Relaxed point defects in AlSc2Cu3O6 (C2/m)

Each is one defect in a periodic cell, named by the atoms that it adds and removes. Nearby atoms may have rearranged, and its site needn't be the most stable one. Unless it was free, the lattice is the bulk crystal's, which may come from another functional.

One O vacancy (Al8Cu24O47Sc16, charge +2), loosely relaxed in r2SCAN:
95
Lattice="-10.7248 0 0.0156 -5.3624 9.2943 0.0078 3.5908 0 -11.3067" pbc="T T T"
Sc 0.862 1.553 -11.28
Sc -7.131 3.082 -11.27
Al 0.926 4.616 -11.297
Al -4.436 4.673 -11.288
Sc -1.765 6.207 -11.278
Sc -4.502 7.736 -11.267
Al -7.166 9.29 -11.266
Sc -1.74 3.129 -11.232
Sc -7.104 6.162 -11.226
O -7.929 1.359 -10.315
O -2.678 1.43 -10.319
O -5.232 3.174 -10.326
O 0.105 3.234 -10.285
O -8.161 4.613 -10.277
O -2.8 4.676 -10.283
O -10.593 6.111 -10.316
O -5.259 6.052 -10.276
O -8.039 7.861 -10.309
O -2.566 7.929 -10.326
O -5.531 9.293 -10.27
Cu -5.26 0.157 -8.463
Cu -7.884 1.351 -8.474
Cu -2.877 1.399 -8.496
Cu -5.321 3.079 -8.489
Cu 0.022 3.252 -8.461
Cu -8.025 4.643 -8.452
Cu -2.659 4.65 -8.458
Cu -5.338 6.04 -8.452
Cu -10.678 6.17 -8.478
Cu -8.235 7.896 -8.483
Cu -2.544 7.935 -8.484
Cu -5.352 9.291 -8.454
O -2.774 1.422 -6.662
O -5.417 3.2 -6.656
O -8.135 7.868 -6.651
O -2.73 7.868 -6.66
O -8.089 1.42 -6.65
O -0.062 3.225 -6.646
O -2.53 4.637 -6.642
O -7.891 4.651 -6.636
O -10.78 6.083 -6.646
O -5.424 6.061 -6.639
O -10.581 9.292 -6.585
O -5.204 9.292 -6.641
Sc -0.888 1.55 -5.664
Al -6.243 4.646 -5.65
Sc -6.25 7.738 -5.656
Al -3.562 9.291 -5.652
Sc -6.241 1.545 -5.611
Sc -8.927 3.093 -5.639
Sc -3.565 3.095 -5.618
Al -11.604 4.643 -5.64
Sc -8.929 6.195 -5.612
Sc -3.565 6.197 -5.646
Sc -11.603 7.742 -5.617
Al -8.939 9.291 -5.624
O -7.063 3.232 -4.659
O -12.426 6.059 -4.652
O -7.286 9.292 -4.68
O -9.746 1.422 -4.633
O -4.378 1.428 -4.614
O -1.698 3.21 -4.648
O -9.964 4.643 -4.632
O -4.603 4.644 -4.643
O -7.061 6.078 -4.64
O -9.744 7.861 -4.608
O -4.385 7.866 -4.639
O -12.657 9.288 -4.63
Cu -7.247 9.293 -2.865
Cu -9.782 1.367 -2.793
Cu -4.468 1.439 -2.785
Cu -1.779 3.194 -2.817
Cu -7.107 3.28 -2.842
Cu -9.83 4.643 -2.801
Cu -4.47 4.646 -2.811
Cu -12.469 6.016 -2.835
Cu -7.141 6.096 -2.808
Cu -9.833 7.85 -2.779
Cu -4.416 7.922 -2.799
Cu -12.555 9.288 -2.812
O -1.853 3.182 -0.976
O -7.157 3.307 -1.014
O -9.677 4.624 -0.961
O -4.315 4.664 -0.971
O -12.521 5.985 -1.007
O -7.215 6.108 -0.966
O -12.401 9.29 -0.981
O -7.145 9.291 -1.04
O -9.877 1.327 -0.916
O -4.583 1.438 -0.945
O -9.943 7.851 -0.939
O -4.512 7.964 -0.922
Sc -7.961 1.678 -0.215
Sc -13.323 7.609 -0.196
Al -5.572 9.292 -0.172

One Cu vacancy (Al8Cu23O48Sc16, charge -1), loosely relaxed in r2SCAN:
95
Lattice="-10.7248 0 0.0156 -5.3624 9.2943 0.0078 3.5908 0 -11.3067" pbc="T T T"
Al -7.148 0.031 -11.264
Al -9.814 4.648 -11.286
Sc -1.772 6.204 -11.296
Sc -4.452 7.746 -11.29
Sc 0.958 1.547 -11.221
Sc -7.152 3.054 -11.21
O -5.472 0 -10.297
O -7.956 1.43 -10.327
O -2.583 1.425 -10.307
O -5.246 3.224 -10.298
O 0.077 3.239 -10.299
O -2.8 4.64 -10.309
O -8.174 4.667 -10.285
O -10.635 6.076 -10.294
O -5.274 6.063 -10.303
O -7.95 7.863 -10.301
O -2.593 7.863 -10.3
O -5.496 9.279 -10.286
Cu -2.669 1.428 -8.472
Cu -5.258 3.267 -8.469
Cu -0.079 3.267 -8.476
Cu -2.67 4.645 -8.473
Cu -8.031 4.759 -8.465
Cu -10.713 6.085 -8.46
Cu -5.349 6.085 -8.47
Cu -2.668 7.802 -8.474
Cu -8.03 7.853 -8.465
Cu -10.642 9.238 -8.472
Cu -5.419 9.239 -8.459
O 0.135 0.001 -6.649
O -8.107 1.43 -6.606
O -2.755 1.426 -6.638
O -5.415 3.24 -6.647
O -0.09 3.225 -6.647
O -2.538 4.641 -6.638
O -7.889 4.668 -6.643
O -10.788 6.064 -6.627
O -5.428 6.078 -6.635
O -8.111 7.864 -6.629
O -2.743 7.864 -6.648
O -10.566 9.28 -6.644
Al -8.914 0.032 -5.666
Sc -6.298 1.548 -5.727
Sc -8.909 3.053 -5.72
Sc -3.564 6.206 -5.651
Al -3.575 0 -5.645
Sc -0.888 1.551 -5.643
Sc -3.582 3.088 -5.622
Al -6.248 4.649 -5.644
Al -0.885 4.641 -5.642
Sc -8.933 6.182 -5.617
Sc -11.61 7.745 -5.639
Sc -6.246 7.753 -5.64
O -1.931 0.001 -4.65
O -4.405 1.416 -4.654
O -7.065 3.231 -4.666
O -4.379 7.885 -4.654
O -9.777 1.426 -4.637
O -1.714 3.223 -4.641
O -9.963 4.629 -4.642
O -4.604 4.658 -4.645
O -12.429 6.067 -4.639
O -7.061 6.075 -4.643
O -9.75 7.866 -4.641
O -12.63 9.272 -4.633
Cu -9.825 1.442 -2.811
Cu -4.464 1.417 -2.82
Cu -7.141 3.223 -2.833
Cu -1.787 3.224 -2.807
Cu -9.826 4.624 -2.812
Cu -4.464 4.654 -2.819
Cu -12.51 6.073 -2.809
Cu -7.143 6.073 -2.814
Cu -9.826 7.868 -2.811
Cu -4.464 7.891 -2.819
Cu -12.491 9.283 -2.81
Cu -7.162 9.283 -2.813
O -6.998 -0.001 -0.989
O -9.875 1.426 -0.986
O -4.524 1.415 -0.986
O -7.213 3.223 -0.999
O -1.863 3.23 -0.974
O -9.689 4.629 -0.982
O -4.325 4.656 -0.994
O -12.592 6.073 -0.98
O -7.224 6.067 -0.984
O -9.903 7.865 -0.982
O -4.548 7.884 -0.984
O -7.022 9.272 -0.991
Al -5.353 -0.001 0.006
Sc -8.038 1.551 0.003
Sc -5.346 3.087 -0.016
Al -8.043 4.64 0.002
Sc -10.721 6.18 -0.006
Sc -13.406 7.751 0.016

One Sc vacancy (Al8Cu24O48Sc15, charge -3), loosely relaxed in r2SCAN:
95
Lattice="-10.7248 0 0.0156 -5.3624 9.2943 0.0078 3.5908 0 -11.3067" pbc="T T T"
Sc -4.626 1.655 -11.293
O -0.118 0.03 -10.315
O -2.612 1.412 -10.31
O 0.07 3.229 -10.294
O -2.763 4.658 -10.306
O -10.659 6.099 -10.297
O -5.248 6.094 -10.281
O -2.602 7.83 -10.31
O -7.926 7.854 -10.3
O -10.841 9.266 -10.268
O -7.99 1.251 -10.238
O -5.1 3.28 -10.231
O -8.297 4.771 -10.228
Cu 0.015 0.008 -8.496
Cu -8.016 1.358 -8.457
Cu -2.685 1.421 -8.489
Cu 0.013 3.231 -8.482
Cu -5.272 3.253 -8.455
Cu -2.678 4.643 -8.483
Cu -8.102 4.69 -8.454
Cu -10.698 6.083 -8.472
Cu -5.334 6.077 -8.467
Cu -8.018 7.849 -8.48
Cu -2.668 7.865 -8.483
Cu -10.722 9.281 -8.454
O -8.1 1.421 -6.621
O -2.752 1.419 -6.645
O -5.434 3.221 -6.622
O -0.063 3.225 -6.65
O -7.888 4.639 -6.625
O -2.532 4.649 -6.645
O -10.792 6.073 -6.63
O -5.426 6.065 -6.633
O -8.112 7.865 -6.637
O -2.742 7.872 -6.638
O -10.576 9.291 -6.62
O -5.21 9.288 -6.648
Sc -0.882 1.551 -5.666
Al -0.883 4.644 -5.658
Sc -6.246 7.74 -5.656
Al -8.927 0.001 -5.642
Sc -6.248 1.55 -5.636
Sc -8.928 3.093 -5.641
Sc -3.566 3.096 -5.649
Al -6.247 4.645 -5.641
Sc -8.928 6.187 -5.642
Sc -3.566 6.197 -5.65
Sc -11.609 7.742 -5.627
Al -8.929 9.289 -5.642
O -9.755 1.421 -4.662
O -4.379 1.419 -4.653
O -7.067 3.225 -4.651
O -1.697 3.22 -4.678
O -9.967 4.64 -4.658
O -4.599 4.649 -4.652
O -12.429 6.065 -4.652
O -7.064 6.073 -4.65
O -4.387 7.872 -4.659
O -7.28 9.291 -4.667
O -9.743 7.865 -4.646
O -12.646 9.288 -4.633
Cu -7.146 0.007 -2.801
Cu -9.838 1.359 -2.826
Cu -4.444 1.422 -2.809
Cu -7.141 3.231 -2.818
Cu -1.858 3.251 -2.845
Cu -4.45 4.642 -2.814
Cu -9.751 4.691 -2.829
Cu -12.523 6.077 -2.817
Cu -7.156 6.083 -2.809
Cu -9.835 7.849 -2.802
Cu -4.457 7.865 -2.814
Cu -7.131 9.28 -2.833
O -2.025 3.279 -1.068
O -9.552 4.775 -1.056
O -7.011 0.028 -0.983
O -9.865 1.254 -1.044
O -4.514 1.413 -0.988
O -7.194 3.232 -1.006
O -4.362 4.657 -0.991
O -12.603 6.093 -1.004
O -7.192 6.102 -0.984
O -4.524 7.831 -0.989
O -9.926 7.853 -0.981
O -7.011 9.262 -1.02
Al -10.722 0.011 0.011
Al -5.359 -0.001 0.004
Sc -2.499 1.652 -0.008
Sc -5.359 3.058 0.006
Al -13.388 4.64 0.015
Al -8.052 4.641 0.01
Sc -10.722 5.996 0.012
Sc -5.357 6.196 0.004
Sc -13.365 7.763 0.02
Sc -8.077 7.766 0.007

One interstitial O atom (Al8Cu24O49Sc16, charge -1, atomic moments summing to 1 μB), loosely relaxed in r2SCAN:
97
Lattice="-10.7248 0 0.0156 -5.3624 9.2943 0.0078 3.5908 0 -11.3067" pbc="T T T"
Sc 0.913 1.545 -11.246
Sc -4.473 1.558 -11.235
Sc -1.765 6.208 -11.219
Sc -7.145 6.223 -10.834
O -7.934 1.444 -10.321
O -2.58 1.473 -10.32
O -5.3 3.242 -10.322
O 0.054 3.222 -10.323
O -8.231 4.471 -10.314
O -2.783 4.616 -10.314
O -10.603 6.096 -10.301
O -5.081 6.086 -10.326
O -2.627 7.89 -10.318
O -8.115 8.064 -10.342
O -10.856 9.265 -10.31
O -5.498 9.27 -10.325
O -7.149 6.36 -8.767
Cu 0.038 0.017 -8.515
Cu -2.689 1.391 -8.492
Cu -8.06 1.525 -8.491
Cu -5.368 3.223 -8.494
Cu 0.106 3.231 -8.484
Cu -2.723 4.712 -8.475
Cu -5.201 6.037 -8.46
Cu -10.715 6.081 -8.471
Cu -2.722 7.814 -8.485
Cu -8.149 7.979 -8.484
Cu -10.658 9.255 -8.483
Cu -8.072 4.526 -8.444
O -8.115 1.418 -6.653
O -2.749 1.408 -6.66
O -5.429 3.215 -6.66
O -5.21 9.288 -6.678
O -0.062 3.222 -6.649
O -7.904 4.62 -6.587
O -2.527 4.658 -6.64
O -5.367 6.039 -6.599
O -10.784 6.063 -6.633
O -2.747 7.848 -6.646
O -8.151 7.889 -6.612
O -10.574 9.273 -6.643
Sc -6.25 1.54 -5.683
Sc -0.881 1.539 -5.672
Sc -3.564 3.089 -5.684
Sc -6.249 7.726 -5.717
Al -3.569 9.285 -5.675
Sc -8.926 3.095 -5.646
Al -11.604 4.642 -5.634
Al -6.241 4.633 -5.644
Sc -8.926 6.186 -5.628
Sc -3.559 6.189 -5.599
Sc -11.608 7.729 -5.636
Al -8.934 9.282 -5.618
O -9.753 1.406 -4.662
O -4.387 1.417 -4.67
O -7.047 3.195 -4.65
O -1.708 3.208 -4.687
O -7.051 6.075 -4.671
O -4.406 7.881 -4.668
O -12.649 9.289 -4.676
O -7.268 9.286 -4.659
O -9.969 4.643 -4.618
O -4.593 4.604 -4.641
O -12.408 6.06 -4.608
O -9.769 7.859 -4.608
Cu -7.157 0.061 -2.864
Cu -1.828 3.187 -2.864
Cu -1.75 0.016 -2.842
Cu -9.827 1.39 -2.83
Cu -4.464 1.438 -2.838
Cu -7.13 3.192 -2.824
Cu -4.462 4.626 -2.818
Cu -9.865 4.745 -2.774
Cu -12.395 6.053 -2.759
Cu -7.087 6.077 -2.848
Cu -9.909 7.79 -2.768
Cu -4.525 7.884 -2.839
O -7.033 0.088 -1.053
O -1.645 0.027 -1.015
O -9.889 1.406 -1.002
O -4.53 1.416 -1.009
O -7.248 3.219 -1
O -1.92 3.18 -1.049
O -4.318 4.683 -0.996
O -7.15 6.055 -1.033
O -4.59 7.865 -1.01
O -9.702 4.732 -0.942
O -12.511 6.044 -0.924
O -9.978 7.827 -0.93
Sc -13.4 7.745 -0.152
Sc -10.736 3.129 -0.125
Sc -5.361 3.108 -0.065
Sc -8.064 7.728 -0.126
Al -5.386 0.024 -0.032
Al -0.009 0.006 -0.001
Al -2.676 4.634 -0.014
Al -8.031 4.658 -0.024

One interstitial Sc atom (Al8Cu24O48Sc17, charge +3), loosely relaxed in r2SCAN:
97
Lattice="-10.7248 0 0.0156 -5.3624 9.2943 0.0078 3.5908 0 -11.3067" pbc="T T T"
Al -4.433 4.647 -11.293
O -0.125 0.025 -10.303
O -7.954 1.433 -10.308
O -2.578 1.42 -10.307
O 0.068 3.253 -10.323
O -2.811 4.646 -10.308
O -10.657 6.038 -10.308
O -7.954 7.86 -10.308
O -2.579 7.873 -10.307
O -10.85 9.268 -10.287
O -5.309 3.275 -10.124
O -5.309 6.019 -10.125
O -7.746 4.646 -10.003
Sc -6.166 4.644 -8.602
Cu 0.012 0.048 -8.481
Cu -8.058 1.414 -8.485
Cu -2.604 1.388 -8.48
Cu -0.084 3.206 -8.488
Cu -2.64 4.647 -8.487
Cu -10.81 6.086 -8.472
Cu -8.054 7.88 -8.484
Cu -2.61 7.904 -8.48
Cu -10.713 9.247 -8.465
Cu -4.817 2.395 -8.437
Cu -8.826 4.648 -8.416
Cu -4.829 6.896 -8.437
O -5.468 3.266 -6.82
O -5.467 6.031 -6.815
O 0.136 0.02 -6.662
O -8.126 1.429 -6.663
O -2.738 1.417 -6.66
O -0.097 3.212 -6.655
O -7.863 4.648 -6.746
O -2.542 4.648 -6.665
O -8.125 7.866 -6.661
O -2.739 7.878 -6.661
O -10.823 6.082 -6.64
O -10.59 9.275 -6.646
Al 1.786 0.006 -5.666
Sc -6.27 1.547 -5.673
Sc -8.941 3.094 -5.654
Sc -3.568 3.099 -5.668
Sc -8.943 6.201 -5.655
Sc -3.567 6.198 -5.665
Sc -6.268 7.749 -5.67
Sc -0.896 1.55 -5.588
Al -6.275 4.648 -5.625
Al -0.899 4.648 -5.649
Sc -11.622 7.744 -5.573
Al -8.939 9.289 -5.65
O -7.296 0.022 -4.653
O -4.407 1.441 -4.69
O -7.065 3.229 -4.679
O -9.962 4.647 -4.65
O -4.638 4.647 -4.727
O -7.067 6.067 -4.678
O -4.406 7.855 -4.688
O -7.296 9.273 -4.653
O -9.743 1.432 -4.647
O -1.739 3.234 -4.645
O -12.463 6.061 -4.628
O -9.744 7.863 -4.647
Cu -4.534 4.647 -2.892
Cu -7.166 0.036 -2.82
Cu -9.793 1.44 -2.813
Cu -4.483 1.434 -2.849
Cu -7.184 3.216 -2.826
Cu -1.781 3.272 -2.804
Cu -9.794 4.647 -2.807
Cu -12.505 6.021 -2.786
Cu -7.186 6.078 -2.825
Cu -9.792 7.853 -2.813
Cu -4.482 7.862 -2.848
Cu -7.165 9.259 -2.82
O -4.407 4.647 -1.063
O -7.019 0.001 -0.987
O -9.887 1.428 -0.974
O -4.542 1.42 -1.01
O -7.276 3.21 -0.969
O -9.661 4.646 -0.95
O -7.276 6.083 -0.969
O -9.887 7.865 -0.974
O -4.543 7.872 -1.009
O -7.018 9.292 -0.987
O -1.853 3.294 -0.942
O -12.578 5.999 -0.925
Al -2.84 4.646 -0.106
Al 0 0.002 -0.014
Sc -8.042 1.523 0.012
Sc -2.684 1.557 -0.012
Sc -10.722 3.081 -0.035
Sc -5.393 3.083 -0.041
Sc -10.721 6.211 -0.033
Sc -5.393 6.211 -0.039
Sc -13.41 7.735 0.003
Sc -8.041 7.77 0.011
Al -10.724 9.291 0.001

One interstitial Sc atom (Al8Cu24O48Sc17, charge +2, atomic moments summing to 0.6 μB), loosely relaxed in r2SCAN:
97
Lattice="-10.7248 0 0.0156 -5.3624 9.2943 0.0078 3.5908 0 -11.3067" pbc="T T T"
Sc -4.447 7.768 -11.151
Sc -4.446 1.531 -11.143
O -0.138 0.077 -10.305
O -7.951 1.431 -10.314
O -2.526 1.432 -10.31
O 0.068 3.25 -10.337
O -2.807 4.647 -10.332
O -10.656 6.042 -10.319
O -7.952 7.864 -10.314
O -2.528 7.86 -10.31
O -10.863 9.213 -10.292
O -5.341 3.313 -10.121
O -5.339 5.984 -10.122
O -7.783 4.647 -10.016
Sc -6.168 4.646 -8.622
Cu -0.007 0.071 -8.474
Cu -8.041 1.417 -8.487
Cu -2.598 1.401 -8.474
Cu -0.081 3.184 -8.495
Cu -2.626 4.648 -8.511
Cu -10.807 6.109 -8.477
Cu -8.039 7.878 -8.487
Cu -2.597 7.891 -8.475
Cu -10.733 9.223 -8.46
Cu -4.859 2.33 -8.428
Cu -8.829 4.648 -8.405
Cu -4.86 6.962 -8.429
O -5.491 3.283 -6.826
O -5.49 6.013 -6.825
O -8.129 1.432 -6.661
O -0.094 3.211 -6.654
O -7.887 4.647 -6.721
O -2.53 4.648 -6.687
O -8.128 7.863 -6.661
O 0.136 0.039 -6.643
O -2.714 1.399 -6.641
O -10.818 6.083 -6.636
O -2.717 7.894 -6.642
O -10.589 9.255 -6.63
Al 1.79 0.009 -5.659
Sc -6.267 1.546 -5.694
Sc -3.573 3.098 -5.718
Al -0.901 4.647 -5.657
Sc -3.574 6.197 -5.714
Sc -6.266 7.747 -5.693
Sc -0.892 1.55 -5.578
Sc -8.947 3.09 -5.648
Al -6.276 4.648 -5.623
Sc -8.946 6.204 -5.648
Sc -11.617 7.748 -5.564
Al -8.935 9.285 -5.644
O -4.405 1.451 -4.71
O -7.065 3.226 -4.673
O -1.753 3.239 -4.657
O -9.97 4.647 -4.652
O -4.627 4.646 -4.738
O -7.066 6.069 -4.671
O -4.405 7.845 -4.709
O -7.292 0.034 -4.641
O -9.735 1.431 -4.626
O -12.477 6.056 -4.642
O -9.736 7.863 -4.628
O -7.291 9.26 -4.643
Cu -4.481 1.446 -2.875
Cu -4.509 4.646 -2.904
Cu -4.481 7.848 -2.874
Cu -7.17 0.065 -2.804
Cu -9.761 1.445 -2.789
Cu -7.205 3.196 -2.817
Cu -1.794 3.28 -2.816
Cu -9.804 4.647 -2.814
Cu -12.519 6.014 -2.801
Cu -7.204 6.098 -2.815
Cu -9.762 7.85 -2.791
Cu -7.167 9.23 -2.806
O -4.392 4.646 -1.073
O -7.02 0.026 -0.967
O -4.535 1.426 -1.042
O -7.299 3.192 -0.957
O -1.851 3.294 -0.955
O -9.673 4.648 -0.967
O -7.298 6.102 -0.954
O -9.86 7.868 -0.951
O -4.536 7.866 -1.042
O -7.018 9.268 -0.971
O -9.858 1.425 -0.949
O -12.576 5.998 -0.941
Sc -5.397 3.08 -0.068
Al -2.827 4.647 -0.095
Sc -5.393 6.212 -0.064
Al -5.355 0.008 -0.019
Sc -2.681 1.55 -0.04
Sc -10.722 3.08 -0.043
Al -8.035 4.646 0.003
Sc -10.725 6.213 -0.043
Sc -13.406 7.738 -0.027
Al -5.356 9.285 -0.018

One interstitial Al atom (Al9Cu24O48Sc16, charge +3), loosely relaxed in r2SCAN:
97
Lattice="-10.7248 0 0.0156 -5.3624 9.2943 0.0078 3.5908 0 -11.3067" pbc="T T T"
Sc 0.917 1.543 -11.274
Sc -1.781 3.101 -11.282
Al -4.452 4.635 -11.277
Al -1.781 9.289 -11.282
Sc -4.449 1.555 -11.208
Sc -4.451 7.752 -11.202
O -7.937 1.43 -10.267
O -2.569 1.389 -10.275
O -5.286 3.229 -10.269
O 0.114 3.271 -10.309
O -2.809 4.667 -10.285
O -10.508 6.141 -10.257
O -5.373 6.057 -10.345
O -8.089 7.637 -10.269
O -2.571 7.854 -10.285
O -10.809 9.2 -10.335
O -5.535 9.292 -10.266
O -8.172 4.797 -10.246
Al -8.897 6.246 -9.433
Cu 0.039 3.235 -8.471
Cu -2.644 4.669 -8.47
Cu -5.453 6.075 -8.499
Cu -2.594 7.826 -8.462
Cu -10.686 9.213 -8.489
Cu -0.043 0 -8.449
Cu -2.633 1.427 -8.448
Cu -8.016 1.502 -8.444
Cu -5.391 3.233 -8.447
Cu -7.843 4.36 -8.402
Cu -11.058 6.101 -8.416
Cu -7.869 8.104 -8.412
O -2.527 4.62 -6.66
O -5.46 6.079 -6.665
O -2.722 7.883 -6.653
O -10.571 9.278 -6.657
O -8.119 1.442 -6.63
O -2.748 1.43 -6.634
O -5.418 3.236 -6.631
O -0.045 3.221 -6.646
O -7.887 4.614 -6.604
O -10.808 6.076 -6.62
O -8.083 7.891 -6.618
O -5.218 9.287 -6.634
Sc -6.241 1.551 -5.669
Al -0.887 4.636 -5.652
Sc -3.573 6.197 -5.717
Al -8.925 0.001 -5.642
Al -3.568 0.009 -5.634
Sc -0.88 1.546 -5.643
Sc -8.927 3.079 -5.559
Sc -3.567 3.097 -5.593
Al -6.241 4.648 -5.615
Sc -8.927 6.198 -5.634
Sc -6.236 7.743 -5.578
Sc -11.612 7.756 -5.584
O -4.597 4.675 -4.651
O -12.451 6.061 -4.669
O -4.358 7.855 -4.673
O -7.28 0.019 -4.643
O -1.921 0.01 -4.623
O -9.754 1.403 -4.62
O -4.398 1.416 -4.646
O -7.046 3.21 -4.615
O -1.693 3.222 -4.649
O -9.969 4.663 -4.649
O -7.079 6.064 -4.631
O -9.735 7.869 -4.642
Cu -12.547 6.025 -2.861
Cu -4.525 7.853 -2.865
Cu -1.799 0.007 -2.791
Cu -7.097 0.069 -2.829
Cu -9.827 1.432 -2.79
Cu -4.456 1.451 -2.819
Cu -7.134 3.197 -2.785
Cu -1.735 3.19 -2.823
Cu -9.806 4.579 -2.844
Cu -4.504 4.688 -2.826
Cu -7.145 6.08 -2.8
Cu -9.799 7.938 -2.82
O -6.947 0.047 -0.989
O -4.514 1.471 -0.978
O -1.825 3.216 -0.978
O -9.655 4.554 -1.023
O -4.35 4.672 -0.985
O -12.617 6.018 -1.027
O -7.252 6.084 -0.959
O -9.895 7.946 -0.98
O -4.637 7.859 -1.042
O -1.666 0.001 -0.949
O -9.886 1.413 -0.947
O -7.218 3.207 -0.942
Sc -10.632 6.184 -0.357
Sc -13.465 7.819 -0.354
Al -2.723 4.58 -0.128
Al -5.324 0.066 -0.033
Sc -10.701 3.049 0.008
Sc -5.418 6.196 -0.026

One interstitial Al atom (Al9Cu24O48Sc16, charge +2, atomic moments summing to 0.7 μB), loosely relaxed in r2SCAN:
97
Lattice="-10.7248 0 0.0156 -5.3624 9.2943 0.0078 3.5908 0 -11.3067" pbc="T T T"
Sc 0.91 1.542 -11.26
Sc -7.121 3.067 -11.289
Sc -1.778 3.092 -11.273
Al -4.453 4.637 -11.284
Al -1.781 9.291 -11.274
Sc -4.457 1.551 -11.198
Sc -4.45 7.741 -11.227
O -5.367 6.057 -10.351
O -7.94 1.432 -10.26
O -2.574 1.382 -10.27
O -5.289 3.234 -10.27
O 0.11 3.266 -10.303
O -2.811 4.664 -10.286
O -8.181 4.789 -10.286
O -10.504 6.136 -10.289
O -8.073 7.649 -10.315
O -2.579 7.854 -10.286
O -10.818 9.202 -10.325
O -5.535 9.275 -10.27
Al -8.882 6.25 -9.369
Cu 0.056 3.244 -8.464
Cu -2.651 4.653 -8.467
Cu -5.472 6.086 -8.501
Cu -2.593 7.835 -8.46
Cu -10.681 9.191 -8.478
Cu -2.651 1.439 -8.44
Cu -8.032 1.51 -8.436
Cu -5.379 3.24 -8.444
Cu -7.845 4.28 -8.421
Cu -11.119 6.132 -8.442
Cu -7.798 8.141 -8.426
Cu -5.395 9.283 -8.44
O -2.54 4.603 -6.653
O -5.476 6.087 -6.661
O -8.129 1.449 -6.618
O -2.755 1.453 -6.621
O -5.397 3.233 -6.621
O -0.031 3.23 -6.637
O -7.86 4.541 -6.599
O -10.88 6.087 -6.624
O -2.716 7.895 -6.648
O -8.032 7.956 -6.605
O -10.567 9.269 -6.645
O -5.213 9.281 -6.627
Sc -8.924 6.198 -5.854
Sc -3.579 6.203 -5.755
Sc -6.24 1.548 -5.695
Sc -0.874 1.552 -5.671
Al -8.926 0.004 -5.637
Al -3.556 0.011 -5.623
Sc -3.565 3.1 -5.558
Al -6.246 4.642 -5.608
Al -0.888 4.645 -5.648
Sc -8.921 3.094 -5.504
Sc -11.606 7.747 -5.544
Sc -6.248 7.745 -5.526
O -9.952 4.714 -4.674
O -12.482 6.054 -4.667
O -7.124 6.056 -4.656
O -9.705 7.834 -4.674
O -4.349 7.852 -4.665
O -7.28 0.027 -4.64
O -1.911 0.045 -4.601
O -9.762 1.4 -4.607
O -4.405 1.405 -4.637
O -7.02 3.19 -4.594
O -1.675 3.225 -4.641
O -4.603 4.694 -4.647
Cu -9.782 4.642 -2.863
Cu -12.574 6.028 -2.867
Cu -4.513 7.852 -2.857
Cu -1.792 0.028 -2.777
Cu -7.112 0.076 -2.826
Cu -9.83 1.426 -2.778
Cu -4.463 1.439 -2.81
Cu -7.113 3.188 -2.769
Cu -1.737 3.187 -2.818
Cu -4.501 4.688 -2.823
Cu -7.187 6.076 -2.82
Cu -9.768 7.891 -2.85
O -6.959 0.052 -0.992
O -4.519 1.456 -0.97
O -1.838 3.204 -0.978
O -9.657 4.559 -1.036
O -4.351 4.658 -0.983
O -12.62 6.02 -1.047
O -7.237 6.077 -0.97
O -9.886 7.938 -1.008
O -4.634 7.861 -1.034
O -1.664 0.006 -0.94
O -9.892 1.418 -0.937
O -7.217 3.2 -0.932
Sc -10.647 6.187 -0.346
Sc -13.457 7.808 -0.329
Al -2.714 4.592 -0.113
Al -5.337 0.04 -0.027
Sc -5.399 6.192 -0.008

O in place of one Cu atom (Al8Cu23O49Sc16, charge -1), loosely relaxed in r2SCAN:
96
Lattice="-10.7248 0 0.0156 -5.3624 9.2943 0.0078 3.5908 0 -11.3067" pbc="T T T"
Sc -4.461 1.556 -11.185
Sc -7.138 6.21 -11.204
Sc -1.777 6.187 -11.214
Sc 0.924 1.549 -11.057
O -2.577 1.446 -10.301
O -7.752 1.455 -10.293
O -5.294 3.265 -10.309
O 0.003 3.296 -10.312
O -8.17 4.618 -10.297
O -2.808 4.614 -10.311
O -10.61 6.094 -10.301
O -5.25 6.087 -10.306
O -8.003 7.877 -10.301
O -2.608 7.878 -10.31
O -10.824 9.229 -10.295
O -5.566 9.199 -10.294
O 1.897 1.31 -9.279
Cu -2.648 1.443 -8.467
Cu -5.297 3.293 -8.474
Cu -0.084 3.274 -8.477
Cu -2.662 4.61 -8.476
Cu -8.021 4.706 -8.473
Cu -10.688 6.09 -8.465
Cu -5.335 6.099 -8.474
Cu -8.05 7.868 -8.462
Cu -2.687 7.856 -8.477
Cu -10.636 9.195 -8.469
Cu -5.393 9.217 -8.459
O 0.152 0.01 -6.641
O -2.742 1.425 -6.632
O -5.409 3.238 -6.645
O -0.077 3.224 -6.643
O -2.525 4.636 -6.641
O -7.878 4.662 -6.647
O -10.779 6.065 -6.633
O -5.422 6.082 -6.643
O -8.099 7.873 -6.624
O -2.733 7.877 -6.648
O -10.553 9.289 -6.64
O -8.082 1.434 -6.539
Sc -6.278 1.548 -5.693
Sc -8.902 3.055 -5.705
Sc -3.553 6.207 -5.673
Al -8.902 0.031 -5.644
Al -3.563 0.003 -5.632
Sc -0.876 1.554 -5.638
Sc -3.571 3.089 -5.624
Al -11.6 4.642 -5.627
Al -6.237 4.654 -5.645
Sc -8.921 6.184 -5.632
Sc -11.599 7.748 -5.647
Sc -6.233 7.757 -5.641
O -7.051 3.245 -4.655
O -4.59 4.665 -4.655
O -4.367 7.877 -4.658
O -1.916 0 -4.63
O -9.777 1.426 -4.609
O -4.38 1.419 -4.635
O -1.707 3.226 -4.634
O -9.955 4.642 -4.644
O -12.423 6.069 -4.646
O -7.055 6.079 -4.646
O -9.739 7.862 -4.644
O -12.613 9.254 -4.614
Cu -1.792 0.055 -2.791
Cu -9.855 1.419 -2.785
Cu -4.407 1.413 -2.799
Cu -7.159 3.232 -2.827
Cu -1.811 3.188 -2.8
Cu -9.818 4.679 -2.823
Cu -4.465 4.692 -2.831
Cu -12.486 6.064 -2.813
Cu -7.127 6.064 -2.815
Cu -9.852 7.845 -2.818
Cu -4.462 7.853 -2.832
Cu -12.486 9.291 -2.798
O -7.013 0.043 -0.981
O -1.65 0.043 -0.953
O -4.499 1.399 -0.963
O -7.263 3.208 -0.996
O -1.9 3.201 -0.965
O -9.685 4.698 -0.995
O -4.337 4.693 -1.009
O -12.557 6.044 -0.983
O -7.203 6.064 -0.984
O -9.947 7.84 -0.995
O -4.569 7.845 -1.003
O -9.891 1.403 -0.948
Sc -10.722 3.143 -0.106
Sc -5.357 3.085 -0.106
Sc -13.401 7.737 -0.079
Sc -8.057 7.761 -0.059
Al -2.695 4.647 0
Al -8.038 4.655 0.004
Al -5.342 9.248 -0.002
Al -10.734 9.293 0.011
